Relaxed structures from a DFT study of the intrinsic stacking fault on (111) in a random zinc-blende Cd0.5Mg0.5Te alloy

They can include metastable forms and reference structures, such as a clean host or a free molecule. Learned potentials proposed many of the starting structures, and made any amorphous part.

The alloy (36 Cd, 36 Mg and 72 Te atoms), relaxed in r2SCAN:
144
Lattice="13.8125 -7.9747 0 0 15.9493 0 2.3021 1.3291 22.5655" pbc="T T T"
Cd 13.804 -2.675 0.486
Mg 9.204 -2.649 0.488
Cd 2.308 1.328 0.452
Mg 6.904 1.329 0.473
Cd 11.486 1.333 0.462
Mg 4.609 5.309 0.466
Mg 9.202 5.317 0.475
Cd 13.808 5.323 0.465
Cd 2.308 9.319 0.469
Cd 6.922 9.319 0.477
Mg 11.509 9.307 0.492
Mg 4.604 13.304 0.486
Te 9.208 -2.661 3.291
Te 13.777 -2.681 3.328
Te 2.264 1.345 3.291
Te 6.906 1.286 3.273
Te 11.513 1.287 3.3
Te 4.605 5.321 3.261
Te 9.246 5.333 3.273
Te 13.779 5.333 3.303
Te 2.332 9.327 3.306
Te 11.504 9.308 3.295
Te 6.919 9.354 3.322
Te 4.632 13.281 3.286
Mg 13.791 -5.324 4.246
Mg 6.915 -1.345 4.234
Mg 11.494 -1.347 4.244
Cd 4.606 2.653 4.229
Cd 9.204 2.659 4.229
Cd 2.292 6.644 4.239
Cd 6.917 6.658 4.22
Mg 11.505 6.67 4.248
Mg 4.614 10.648 4.241
Mg 9.226 10.646 4.239
Cd 2.31 14.616 4.237
Cd 13.81 2.657 4.254
Te 13.805 -5.344 7.049
Te 6.937 -1.361 7.035
Te 11.479 -1.32 7.048
Te 11.543 6.673 7.049
Te 4.58 10.614 7.04
Te 9.244 10.65 7.047
Te 4.58 2.641 7.07
Te 9.24 2.644 7.07
Te 13.812 2.658 7.103
Te 6.912 6.648 7.06
Te 2.288 6.673 7.08
Te 2.28 14.633 7.083
Mg 9.216 -2.666 8.006
Cd 13.793 -2.667 8.017
Mg 2.288 1.33 7.993
Cd 6.91 1.314 7.994
Mg 11.524 1.315 7.994
Cd 4.598 5.314 8.021
Cd 9.232 5.322 8.006
Mg 13.807 5.314 7.984
Mg 2.299 9.313 8.009
Cd 6.919 9.323 8.013
Mg 11.51 9.307 8.003
Cd 4.606 13.288 8.004
Te 9.244 -2.685 10.811
Te 6.904 1.318 10.832
Te 11.517 1.283 10.798
Te 2.265 1.351 10.795
Te 9.191 5.332 10.845
Te 13.806 5.311 10.79
Te 2.337 9.283 10.811
Te 11.505 9.341 10.808
Te 4.609 13.259 10.843
Te 13.807 -2.662 10.865
Te 4.603 5.352 10.861
Te 6.916 9.31 10.86
Mg 2.289 6.647 11.749
Mg 13.8 -5.316 11.76
Cd 6.927 -1.351 11.784
Mg 11.506 -1.341 11.768
Cd 13.82 2.644 11.757
Cd 4.589 2.66 11.764
Cd 9.228 2.652 11.77
Mg 6.905 6.657 11.758
Cd 11.518 6.664 11.776
Mg 4.606 10.616 11.755
Mg 9.211 10.632 11.765
Cd 2.301 14.63 11.76
Te 13.77 -5.332 14.564
Te 6.944 -1.353 14.623
Te 11.505 -1.338 14.574
Te 9.218 2.622 14.606
Te 13.819 2.622 14.594
Te 4.599 2.658 14.597
Te 2.266 6.664 14.552
Te 6.943 6.661 14.558
Te 11.517 6.677 14.616
Te 9.211 10.631 14.573
Te 4.638 10.653 14.554
Te 2.276 14.644 14.596
Mg 11.498 -3.986 15.496
Mg 9.228 -0.018 15.532
Mg 13.793 -0.021 15.517
Cd 2.271 3.994 15.521
Cd 6.917 3.998 15.537
Cd 11.519 3.993 15.539
Cd 4.603 7.974 15.5
Mg 9.213 7.989 15.51
Mg 13.81 7.992 15.531
Mg 6.924 11.945 15.518
Cd 2.313 11.962 15.525
Cd 4.616 -0.014 15.55
Te 11.499 -3.988 18.298
Te 9.205 0.043 18.329
Te 13.772 0.012 18.315
Te 4.598 7.942 18.336
Te 9.214 7.965 18.309
Te 13.85 7.959 18.328
Te 6.875 11.979 18.317
Te 4.608 0.003 18.395
Te 2.317 3.971 18.363
Te 6.879 3.97 18.378
Te 11.542 3.97 18.382
Te 2.307 11.999 18.367
Cd 13.805 -2.658 19.286
Cd 9.198 -2.643 19.278
Mg 2.302 1.326 19.275
Mg 6.908 1.323 19.289
Mg 11.501 1.323 19.291
Mg 4.595 5.311 19.277
Cd 9.21 5.306 19.303
Mg 13.816 5.326 19.276
Cd 2.29 9.305 19.261
Cd 6.907 9.308 19.274
Cd 11.525 9.298 19.281
Mg 4.606 13.299 19.283
Te 13.771 -2.675 22.127
Te 9.206 -2.618 22.118
Te 6.938 1.315 22.092
Te 11.47 1.307 22.09
Te 2.269 1.357 22.074
Te 4.628 5.339 22.075
Te 13.78 5.335 22.074
Te 2.297 9.302 22.099
Te 6.92 9.279 22.111
Te 11.542 9.29 22.122
Te 4.634 13.321 22.082
Te 9.212 5.313 22.151

The alloy (36 Cd, 36 Mg and 72 Te atoms), relaxed in r2SCAN:
144
Lattice="13.8125 -7.9747 0 0 15.9493 0 -2.3021 1.3291 22.5655" pbc="T T T"
Mg 11.507 -6.643 0.492
Mg 9.201 -2.65 0.494
Mg 4.606 -2.648 0.478
Cd 2.31 1.329 0.458
Mg 6.906 1.328 0.469
Cd 11.48 1.335 0.459
Cd -0.009 5.301 0.482
Mg 4.612 5.309 0.468
Mg 9.2 5.315 0.479
Cd 2.31 9.32 0.471
Cd 6.919 9.316 0.477
Cd -0.007 13.301 0.463
Te 11.505 -6.643 3.295
Te 4.641 -2.674 3.276
Te 9.206 -2.663 3.3
Te 2.271 1.343 3.299
Te 6.914 1.283 3.268
Te 11.507 1.289 3.297
Te -0.032 5.295 3.324
Te 4.616 5.32 3.264
Te 9.244 5.328 3.279
Te 2.339 9.328 3.308
Te 6.917 9.349 3.321
Te -0.031 13.311 3.302
Mg 9.225 -5.306 4.238
Mg 6.914 -1.345 4.24
Mg 11.495 -1.346 4.236
Mg -0.018 2.651 4.239
Cd 4.615 2.65 4.227
Cd 9.204 2.656 4.249
Cd 2.298 6.644 4.228
Cd 6.921 6.659 4.241
Mg 11.505 6.667 4.247
Cd -0.002 10.632 4.234
Cd 2.319 14.609 4.228
Mg 4.617 10.648 4.251
Te 6.879 -1.319 7.043
Te 11.494 -1.302 7.038
Te -0.03 2.642 7.041
Te 11.482 6.666 7.048
Te 9.208 10.61 7.044
Te 4.638 2.641 7.067
Te 9.206 2.659 7.097
Te 2.307 6.646 7.067
Te 6.941 6.67 7.085
Te -0.028 10.614 7.076
Te 4.635 10.651 7.054
Te 2.334 14.59 7.071
Mg 4.621 -2.668 8.013
Cd 9.195 -2.663 8.012
Cd 2.3 1.325 7.992
Mg 6.92 1.315 7.995
Mg 11.496 1.325 8.004
Cd -0.016 5.314 8.01
Cd 4.625 5.314 8.013
Mg 9.215 5.314 7.986
Cd 2.315 9.319 8.026
Mg 6.91 9.316 7.999
Mg 11.5 9.304 7.991
Cd -0.012 13.298 8.003
Te 11.472 -6.624 10.792
Te 2.297 1.323 10.831
Te 6.911 1.283 10.799
Te 11.542 1.306 10.807
Te 9.204 5.31 10.791
Te 6.902 9.343 10.806
Te -0.001 13.262 10.844
Te 4.64 13.266 10.817
Te 9.204 -2.66 10.86
Te 4.584 5.332 10.851
Te -0.007 5.352 10.851
Te 2.312 9.31 10.871
Mg 11.496 -1.329 11.749
Mg 6.905 -1.34 11.769
Cd 9.216 2.643 11.758
Cd -0.019 2.662 11.762
Cd 4.622 2.652 11.773
Mg 2.295 6.654 11.758
Cd 6.914 6.666 11.773
Cd 11.507 6.657 11.765
Mg -0.003 10.617 11.752
Mg 4.609 10.633 11.769
Mg 9.197 10.635 11.757
Cd 2.319 14.602 11.779
Te 6.901 -1.338 14.576
Te 11.474 -1.311 14.551
Te 4.613 2.621 14.608
Te 9.214 2.622 14.595
Te -0.008 2.659 14.596
Te 2.335 6.661 14.558
Te 6.912 6.678 14.614
Te 11.482 6.671 14.6
Te 4.606 10.632 14.576
Te 9.166 10.618 14.562
Te 0.031 10.654 14.553
Te 2.337 14.597 14.62
Cd 11.479 -3.98 15.523
Mg 4.622 -0.019 15.531
Mg 9.189 -0.021 15.518
Cd 2.311 3.997 15.538
Cd 6.914 3.994 15.538
Cd 11.52 3.987 15.526
Cd -0.003 7.975 15.5
Mg 4.606 7.988 15.508
Mg 9.203 7.994 15.532
Mg 2.318 11.946 15.516
Mg 6.895 11.963 15.496
Cd 0.011 15.937 15.55
Te 4.602 0.041 18.328
Te 9.171 0.012 18.316
Te -0.006 7.942 18.337
Te 4.611 7.965 18.307
Te 9.248 7.96 18.329
Te 2.272 11.979 18.315
Te 6.898 11.959 18.298
Te 11.527 -4.002 18.365
Te 0.006 0.004 18.395
Te 2.277 3.97 18.378
Te 6.94 3.969 18.381
Te 11.516 4.024 18.368
Mg 11.512 -6.648 19.276
Cd 9.202 -2.657 19.288
Cd 4.597 -2.644 19.275
Mg 2.306 1.323 19.289
Mg 6.898 1.321 19.288
Cd 11.5 1.331 19.264
Mg -0.007 5.312 19.28
Cd 4.608 5.306 19.302
Mg 9.212 5.327 19.276
Cd 2.304 9.308 19.272
Cd 6.922 9.297 19.283
Mg 0.003 13.299 19.282
Te 11.478 -6.615 22.075
Te 9.164 -2.674 22.129
Te 4.603 -2.621 22.116
Te 2.333 1.315 22.092
Te 6.864 1.303 22.086
Te 11.504 1.331 22.103
Te 0.025 5.339 22.078
Te 4.607 5.312 22.149
Te 9.173 5.337 22.074
Te 2.314 9.277 22.108
Te 6.936 9.287 22.123
Te 0.028 13.321 22.081

The alloy (36 Cd, 36 Mg and 72 Te atoms), relaxed in r2SCAN:
144
Lattice="13.8125 -7.9747 0 0 15.9493 0 0 -2.6582 22.5657" pbc="T T T"
Mg 11.508 -6.645 0.495
Mg 9.204 -2.651 0.492
Cd 13.802 -2.674 0.48
Mg 4.604 -2.648 0.486
Cd 2.308 1.328 0.453
Mg 6.906 1.328 0.47
Cd 11.482 1.331 0.466
Mg 4.611 5.311 0.467
Mg 9.199 5.316 0.473
Cd 13.806 5.323 0.458
Cd 2.308 9.317 0.476
Cd 6.92 9.314 0.474
Te 11.503 -6.642 3.3
Te 4.635 -2.67 3.287
Te 9.211 -2.66 3.296
Te 13.777 -2.678 3.321
Te 2.267 1.347 3.293
Te 6.912 1.289 3.27
Te 11.508 1.287 3.305
Te 4.612 5.327 3.262
Te 9.241 5.335 3.271
Te 13.778 5.338 3.295
Te 2.331 9.326 3.314
Te 6.918 9.35 3.318
Mg 9.224 -5.305 4.238
Mg 13.791 -5.324 4.238
Cd 2.31 -1.332 4.229
Mg 6.916 -1.341 4.232
Cd 4.61 2.656 4.219
Cd 9.203 2.664 4.241
Cd 13.806 2.662 4.244
Cd 2.295 6.642 4.238
Cd 6.919 6.66 4.241
Mg 11.502 6.668 4.245
Mg 4.615 10.646 4.242
Mg 11.497 -1.347 4.253
Te 9.184 -5.302 7.044
Te 13.798 -5.291 7.04
Te 6.943 -1.347 7.033
Te 11.505 6.625 7.046
Te 4.634 10.605 7.042
Te 2.281 -1.347 7.073
Te 11.51 -1.333 7.061
Te 4.611 2.659 7.058
Te 9.24 2.682 7.084
Te 13.785 2.674 7.089
Te 2.277 6.625 7.078
Te 6.939 6.662 7.085
Cd 11.498 -6.648 8.015
Cd 4.618 -2.669 7.994
Mg 9.222 -2.664 7.987
Mg 13.794 -2.66 8.002
Cd 2.291 1.332 8.012
Cd 6.924 1.321 8.006
Mg 11.509 1.312 7.983
Cd 4.616 5.326 8.03
Mg 9.216 5.323 8.009
Mg 13.798 5.322 7.995
Cd 2.3 9.308 8.008
Mg 6.918 9.307 8.006
Te 4.604 -2.666 10.831
Te 9.215 -2.702 10.791
Te 6.886 1.341 10.845
Te 11.505 1.319 10.789
Te 0.031 5.294 10.805
Te 13.774 5.339 10.796
Te 9.206 5.354 10.814
Te 2.308 9.273 10.848
Te 6.943 9.28 10.811
Te 11.506 -6.648 10.862
Te 2.297 1.367 10.853
Te 4.614 5.32 10.875
Mg 13.799 -5.314 11.749
Mg 9.206 -5.326 11.765
Cd 2.286 -1.324 11.76
Cd 6.928 -1.337 11.773
Cd 11.517 -1.346 11.759
Mg 4.6 2.664 11.76
Cd 9.215 2.673 11.772
Cd 13.81 2.667 11.76
Mg 2.299 6.628 11.754
Mg 6.911 6.647 11.767
Mg 11.5 6.649 11.762
Cd 4.626 10.614 11.784
Te 9.204 -5.325 14.572
Te 13.777 -5.299 14.551
Te 6.917 -1.368 14.607
Te 11.517 -1.367 14.595
Te 2.296 -1.33 14.594
Te 4.639 2.671 14.56
Te 9.214 2.688 14.613
Te 13.785 2.681 14.596
Te 6.909 6.645 14.575
Te 11.468 6.63 14.566
Te 2.334 6.665 14.554
Te 4.641 10.609 14.623
Cd 13.783 -7.969 15.522
Mg 6.926 -4.007 15.533
Mg 11.492 -4.01 15.518
Cd 4.614 0.007 15.538
Cd 9.217 0.005 15.539
Cd 2.3 3.986 15.5
Mg 6.91 4.001 15.508
Mg 11.505 4.004 15.531
Cd 0.01 7.974 15.526
Mg 4.62 7.958 15.517
Mg 9.196 7.977 15.496
Cd 2.313 11.948 15.55
Te 11.471 -3.975 18.316
Te 6.904 -3.944 18.33
Te 2.295 3.956 18.337
Te 6.912 3.98 18.307
Te 11.548 3.973 18.328
Te 4.574 7.994 18.316
Te 9.197 7.975 18.297
Te 0.017 -0.014 18.363
Te 4.577 -0.017 18.379
Te 9.24 -0.017 18.381
Te 0.006 8.014 18.368
Te 2.306 11.967 18.395
Cd 11.503 -6.645 19.286
Mg 4.607 -2.664 19.29
Mg 9.2 -2.664 19.291
Cd 13.801 -2.655 19.263
Mg 2.294 1.325 19.278
Cd 6.908 1.32 19.301
Mg 11.514 1.339 19.277
Cd 4.605 5.322 19.273
Cd 9.224 5.312 19.28
Mg 2.305 9.312 19.284
Cd 6.897 9.32 19.279
Mg 0 13.29 19.274
Te 11.467 -6.665 22.127
Te 4.636 -2.675 22.093
Te 9.168 -2.684 22.089
Te 13.806 -2.658 22.101
Te 6.908 1.324 22.148
Te 11.475 1.345 22.075
Te 2.327 1.352 22.077
Te 4.615 5.291 22.109
Te 9.24 5.3 22.12
Te 13.778 5.345 22.073
Te 2.332 9.331 22.083
Te 6.905 9.342 22.12

The alloy (36 Cd, 36 Mg and 72 Te atoms), relaxed in r2SCAN:
144
Lattice="13.8125 -7.9747 0 0 15.9493 0 -2.3021 1.3291 22.5661" pbc="T T T"
Mg 9.203 -2.651 0.488
Mg 4.607 -2.646 0.479
Cd 2.309 1.327 0.45
Mg 6.907 1.327 0.468
Cd 11.482 1.332 0.458
Cd -0.01 5.299 0.484
Mg 4.61 5.312 0.466
Mg 9.201 5.315 0.477
Cd 2.31 9.319 0.471
Cd 6.92 9.316 0.471
Mg 11.506 9.304 0.494
Cd -0.007 13.297 0.463
Te 4.636 -2.665 3.279
Te 9.209 -2.66 3.294
Te 2.265 1.344 3.289
Te 6.91 1.284 3.268
Te 11.508 1.287 3.295
Te -0.035 5.295 3.325
Te 4.606 5.325 3.262
Te 9.241 5.33 3.277
Te 2.333 9.331 3.309
Te 11.499 9.304 3.299
Te 6.915 9.352 3.315
Te -0.037 13.308 3.302
Mg 9.221 -5.302 4.23
Mg 6.916 -1.344 4.233
Mg 11.495 -1.345 4.239
Mg -0.023 2.65 4.231
Cd 4.609 2.651 4.212
Cd 9.203 2.656 4.236
Cd 2.292 6.648 4.233
Cd 6.916 6.661 4.225
Mg 11.501 6.666 4.248
Cd -0.007 10.631 4.24
Mg 4.615 10.652 4.234
Cd 2.311 14.612 4.223
Te 6.948 -1.357 7.033
Te 11.51 -1.301 7.041
Te -0.013 2.623 7.031
Te 4.612 2.655 7.047
Te 9.176 10.62 7.033
Te 4.639 10.663 7.031
Te 9.245 2.634 7.077
Te 11.507 6.644 7.052
Te 2.273 6.67 7.071
Te 6.939 6.668 7.063
Te -0.031 10.614 7.083
Te 2.277 14.63 7.063
Mg 6.917 -3.984 8.012
Cd 11.496 -3.985 7.989
Cd 4.625 -0.022 7.989
Mg 9.209 -0.012 7.995
Cd 2.29 3.984 7.991
Cd 6.925 3.989 7.993
Mg 11.51 4.003 7.991
Mg -0.017 7.973 8.016
Cd 4.609 7.99 8.001
Mg 9.229 7.985 7.988
Cd 2.302 11.952 8.002
Mg -0.016 15.942 7.988
Te 11.475 -3.97 10.834
Te 0.013 -0.005 10.787
Te 4.643 -0.026 10.831
Te 9.206 -0.043 10.798
Te 2.302 4.018 10.831
Te 6.917 3.993 10.833
Te 11.541 3.974 10.795
Te -0.007 7.969 10.823
Te 4.577 7.999 10.846
Te 9.213 8.014 10.788
Te 2.308 11.918 10.846
Te 6.905 11.96 10.819
Mg 11.512 -1.323 11.743
Mg -0.001 10.618 11.749
Mg 9.197 -5.31 11.757
Mg 6.925 -1.348 11.769
Cd 9.228 2.639 11.762
Cd -0.01 2.659 11.755
Cd 4.602 2.652 11.774
Cd 11.509 6.646 11.761
Mg 2.291 6.659 11.752
Cd 6.911 6.666 11.774
Mg 4.621 10.641 11.77
Cd 2.312 14.605 11.776
Te 11.48 -1.315 14.548
Te 2.33 -1.347 14.619
Te 6.906 -1.339 14.576
Te 4.607 2.625 14.612
Te 9.217 2.62 14.601
Te -0.005 2.657 14.593
Te 2.332 6.659 14.556
Te 6.912 6.674 14.617
Te 11.485 6.663 14.597
Te 4.608 10.634 14.579
Te 9.171 10.618 14.563
Te 0.029 10.651 14.552
Cd 11.485 -3.982 15.524
Mg 4.621 -0.019 15.521
Mg 9.196 -0.024 15.514
Cd 2.307 3.999 15.545
Cd 6.913 3.99 15.541
Cd 11.522 3.984 15.534
Cd -0.002 7.974 15.504
Mg 4.605 7.987 15.501
Mg 9.205 7.991 15.524
Mg 2.315 11.949 15.507
Mg 6.898 11.963 15.492
Cd 0.006 15.939 15.555
Te 4.601 0.041 18.32
Te 9.17 0.01 18.313
Te -0.007 7.943 18.339
Te 4.609 7.966 18.302
Te 9.246 7.96 18.322
Te 2.27 11.981 18.308
Te 6.896 11.96 18.295
Te 11.526 -4.002 18.365
Te 0.003 0.005 18.398
Te 2.274 3.972 18.383
Te 6.937 3.969 18.383
Te 11.516 4.025 18.373
Cd 9.2 -2.658 19.287
Cd 4.595 -2.643 19.272
Mg 2.307 1.323 19.286
Mg 6.896 1.32 19.285
Cd 11.497 1.33 19.265
Mg -0.01 5.313 19.28
Cd 4.607 5.31 19.303
Mg 9.21 5.328 19.275
Cd 2.304 9.311 19.269
Cd 6.921 9.297 19.278
Mg 11.508 9.301 19.276
Mg 0.005 13.299 19.284
Te 11.476 -6.618 22.074
Te 9.166 -2.678 22.129
Te 4.604 -2.62 22.113
Te 2.335 1.314 22.089
Te 6.866 1.303 22.083
Te 11.506 1.328 22.102
Te 0.025 5.339 22.078
Te 9.173 5.335 22.073
Te 2.314 9.278 22.105
Te 6.937 9.286 22.119
Te 0.03 13.321 22.083
Te 4.607 5.312 22.151

The alloy (36 Cd, 36 Mg and 72 Te atoms), relaxed in r2SCAN:
144
Lattice="13.8125 -7.9747 0 0 15.9493 0 0 -2.6582 22.5658" pbc="T T T"
Cd 2.309 1.329 0.447
Mg 11.507 -6.644 0.491
Mg 9.202 -2.65 0.492
Cd 13.802 -2.674 0.484
Mg 4.605 -2.645 0.483
Mg 6.905 1.328 0.468
Cd 11.481 1.333 0.461
Mg 4.61 5.314 0.464
Mg 9.201 5.317 0.475
Cd 13.805 5.324 0.464
Cd 2.308 9.319 0.472
Cd 6.92 9.317 0.47
Te 11.504 -6.646 3.296
Te 4.634 -2.668 3.284
Te 9.207 -2.664 3.298
Te 13.779 -2.682 3.325
Te 2.269 1.345 3.286
Te 6.91 1.284 3.269
Te 11.506 1.284 3.298
Te 4.611 5.326 3.26
Te 9.246 5.329 3.274
Te 13.775 5.334 3.302
Te 2.331 9.326 3.31
Te 6.916 9.35 3.314
Mg 9.224 -5.309 4.229
Mg 13.794 -5.327 4.23
Cd 2.309 -1.334 4.224
Mg 6.914 -1.344 4.235
Mg 11.495 -1.35 4.239
Cd 4.61 2.654 4.212
Cd 9.201 2.658 4.236
Cd 13.803 2.656 4.239
Cd 2.295 6.642 4.234
Cd 6.923 6.659 4.225
Mg 11.502 6.668 4.249
Mg 4.614 10.646 4.233
Te 13.806 -5.356 7.03
Te 9.18 -5.34 7.032
Te 6.944 -1.352 7.035
Te 11.508 -1.307 7.042
Te 4.611 2.664 7.047
Te 4.637 10.655 7.03
Te 2.271 -1.311 7.064
Te 9.24 2.64 7.077
Te 13.776 2.642 7.082
Te 2.276 6.663 7.072
Te 6.947 6.667 7.063
Te 11.505 6.65 7.052
Mg 13.791 -7.981 8.005
Mg 6.919 -3.987 7.991
Cd 11.499 -3.991 7.985
Cd 4.622 -0.016 7.987
Mg 9.21 -0.009 7.986
Mg 13.795 -0.003 7.998
Cd 2.289 3.983 8.012
Cd 6.924 3.992 8.007
Mg 11.507 4.008 7.989
Cd 4.613 7.984 8.001
Mg 9.23 7.983 8.013
Cd 2.301 11.953 7.983
Te 13.774 -7.96 10.806
Te 6.943 -4.008 10.791
Te 11.507 -4.027 10.829
Te 4.612 0.029 10.828
Te 9.217 0.006 10.788
Te 11.509 4.03 10.792
Te 4.611 7.937 10.845
Te 0.028 7.955 10.798
Te 9.208 7.975 10.821
Te 2.316 11.957 10.824
Te 2.295 3.982 10.859
Te 6.88 4.011 10.851
Mg 0.001 2.65 11.747
Mg 9.21 -5.331 11.762
Cd 2.292 -1.315 11.755
Cd 6.915 -1.337 11.767
Cd 11.517 -1.34 11.76
Mg 4.6 2.666 11.757
Cd 9.213 2.669 11.772
Cd 13.802 2.655 11.758
Mg 2.302 6.638 11.754
Mg 6.923 6.655 11.768
Mg 11.503 6.657 11.761
Cd 4.626 10.621 11.778
Te 9.205 -5.325 14.571
Te 13.781 -5.304 14.552
Te 6.912 -1.363 14.604
Te 11.516 -1.364 14.6
Te 2.296 -1.326 14.593
Te 4.635 2.67 14.56
Te 9.214 2.682 14.614
Te 13.786 2.676 14.597
Te 6.91 6.646 14.578
Te 11.473 6.632 14.566
Te 2.332 6.666 14.557
Te 4.638 10.616 14.62
Cd 13.786 -7.969 15.531
Mg 6.925 -4.004 15.523
Mg 11.495 -4.01 15.509
Cd 4.612 0.009 15.544
Cd 9.214 0.001 15.544
Cd 2.299 3.987 15.504
Mg 6.909 3.999 15.499
Mg 11.506 4.002 15.522
Cd 0.01 7.972 15.536
Mg 4.62 7.963 15.509
Mg 9.199 7.978 15.49
Cd 2.309 11.952 15.549
Te 11.472 -3.977 18.31
Te 6.905 -3.945 18.322
Te 2.295 3.955 18.339
Te 6.912 3.978 18.301
Te 11.547 3.971 18.321
Te 4.574 7.995 18.31
Te 9.198 7.974 18.294
Te 0.016 -0.016 18.37
Te 4.578 -0.018 18.382
Te 9.239 -0.019 18.385
Te 0.006 8.011 18.375
Te 2.306 11.966 18.394
Cd 11.501 -6.644 19.287
Mg 4.608 -2.667 19.286
Mg 9.2 -2.668 19.287
Cd 13.799 -2.659 19.265
Mg 2.294 1.325 19.28
Cd 6.908 1.322 19.303
Mg 11.513 1.34 19.276
Cd 4.607 5.324 19.268
Cd 9.223 5.31 19.276
Mg 13.81 5.31 19.274
Mg 2.307 9.312 19.284
Cd 6.898 9.32 19.273
Te 11.466 -6.663 22.128
Te 4.637 -2.673 22.088
Te 9.167 -2.684 22.086
Te 13.806 -2.658 22.103
Te 11.475 1.348 22.073
Te 2.326 1.354 22.077
Te 4.615 5.293 22.104
Te 9.239 5.301 22.117
Te 13.778 5.344 22.072
Te 2.331 9.334 22.084
Te 6.905 9.344 22.115
Te 6.909 1.326 22.15

The alloy (36 Cd, 36 Mg and 72 Te atoms), relaxed in r2SCAN:
144
Lattice="13.8125 -7.9747 0 0 15.9493 0 2.3021 1.3291 22.5659" pbc="T T T"
Cd 2.307 1.327 0.449
Mg 9.202 -2.651 0.489
Cd 13.802 -2.675 0.482
Mg 6.904 1.327 0.469
Cd 11.481 1.332 0.46
Mg 4.609 5.312 0.466
Mg 9.2 5.316 0.477
Cd 13.803 5.322 0.464
Cd 2.308 9.318 0.473
Cd 6.92 9.317 0.472
Mg 11.506 9.304 0.491
Mg 4.605 13.303 0.482
Te 9.209 -2.662 3.294
Te 13.782 -2.678 3.323
Te 2.268 1.346 3.288
Te 6.909 1.285 3.27
Te 11.509 1.286 3.297
Te 4.61 5.326 3.261
Te 9.244 5.331 3.276
Te 13.776 5.334 3.302
Te 2.333 9.329 3.31
Te 11.503 9.304 3.296
Te 6.919 9.354 3.316
Te 4.637 13.283 3.282
Mg 13.792 -5.323 4.228
Mg 6.917 -1.344 4.234
Mg 11.497 -1.348 4.236
Cd 4.609 2.655 4.215
Cd 9.203 2.657 4.234
Cd 13.806 2.657 4.242
Cd 2.297 6.646 4.235
Cd 6.92 6.662 4.224
Mg 11.503 6.668 4.249
Mg 4.616 10.649 4.234
Mg 9.227 10.646 4.232
Cd 2.31 14.614 4.221
Te 13.798 -5.351 7.027
Te 6.948 -1.356 7.035
Te 11.509 -1.307 7.037
Te 9.183 10.617 7.036
Te 4.638 10.657 7.031
Te 9.243 2.636 7.075
Te 13.78 2.639 7.085
Te 4.607 2.661 7.051
Te 11.505 6.648 7.053
Te 2.276 6.667 7.073
Te 6.941 6.67 7.063
Te 2.272 14.634 7.061
Cd 11.5 -3.986 8.001
Cd 4.623 -0.02 7.981
Mg 9.211 -0.012 7.989
Mg 13.793 -0.005 8.005
Cd 2.284 3.983 8.004
Cd 6.925 3.99 7.996
Mg 11.509 4.005 7.986
Cd 4.61 7.986 8.011
Mg 9.23 7.986 8
Mg 13.792 7.97 7.992
Cd 2.301 11.953 7.993
Mg 6.92 11.963 7.999
Te 4.622 -0.007 10.821
Te 9.243 -0.023 10.791
Te 13.806 -0.044 10.805
Te 2.264 4.002 10.846
Te 6.91 4.021 10.836
Te 11.518 3.997 10.79
Te 9.185 7.999 10.803
Te 13.809 8.009 10.791
Te 2.333 11.94 10.835
Te 6.916 11.923 10.8
Te 11.504 -3.99 10.852
Te 4.601 7.973 10.86
Mg 2.299 6.651 11.748
Mg 13.801 -5.316 11.764
Cd 6.93 -1.35 11.775
Mg 11.515 -1.338 11.765
Cd 13.814 2.64 11.76
Cd 4.598 2.667 11.762
Cd 9.215 2.65 11.763
Mg 6.912 6.662 11.752
Cd 11.507 6.66 11.771
Mg 4.623 10.627 11.755
Mg 9.21 10.632 11.76
Cd 2.295 14.622 11.763
Te 13.774 -5.332 14.57
Te 6.94 -1.351 14.617
Te 11.507 -1.337 14.573
Te 9.214 2.622 14.601
Te 13.816 2.621 14.6
Te 4.601 2.658 14.6
Te 2.271 6.661 14.554
Te 6.94 6.659 14.555
Te 11.512 6.671 14.612
Te 9.207 10.63 14.571
Te 4.637 10.655 14.558
Te 2.275 14.64 14.601
Mg 11.497 -3.987 15.486
Mg 9.226 -0.018 15.521
Mg 13.797 -0.023 15.513
Cd 2.276 3.993 15.529
Cd 6.916 3.998 15.542
Cd 11.514 3.989 15.542
Cd 4.605 7.975 15.503
Mg 9.21 7.987 15.502
Mg 13.805 7.989 15.525
Mg 6.923 11.948 15.513
Cd 2.311 11.959 15.532
Cd 4.614 -0.013 15.553
Te 11.5 -3.988 18.291
Te 9.206 0.043 18.32
Te 13.774 0.011 18.313
Te 4.599 7.943 18.338
Te 9.214 7.967 18.303
Te 13.849 7.959 18.323
Te 6.876 11.982 18.313
Te 4.609 0.003 18.397
Te 2.318 3.972 18.369
Te 6.881 3.972 18.381
Te 11.541 3.97 18.383
Te 2.308 11.998 18.372
Cd 13.803 -2.658 19.286
Cd 9.201 -2.641 19.273
Mg 2.3 1.324 19.274
Mg 6.911 1.323 19.286
Mg 11.501 1.32 19.286
Mg 4.597 5.313 19.279
Cd 9.211 5.31 19.304
Mg 13.815 5.327 19.275
Cd 2.29 9.304 19.264
Cd 6.909 9.311 19.271
Cd 11.525 9.299 19.277
Mg 4.608 13.298 19.285
Te 13.768 -2.677 22.127
Te 9.206 -2.619 22.114
Te 6.938 1.314 22.089
Te 11.468 1.303 22.085
Te 2.267 1.355 22.073
Te 4.628 5.339 22.076
Te 13.776 5.334 22.073
Te 2.296 9.303 22.101
Te 6.917 9.279 22.107
Te 11.54 9.287 22.118
Te 4.632 13.32 22.084
Te 9.21 5.312 22.151
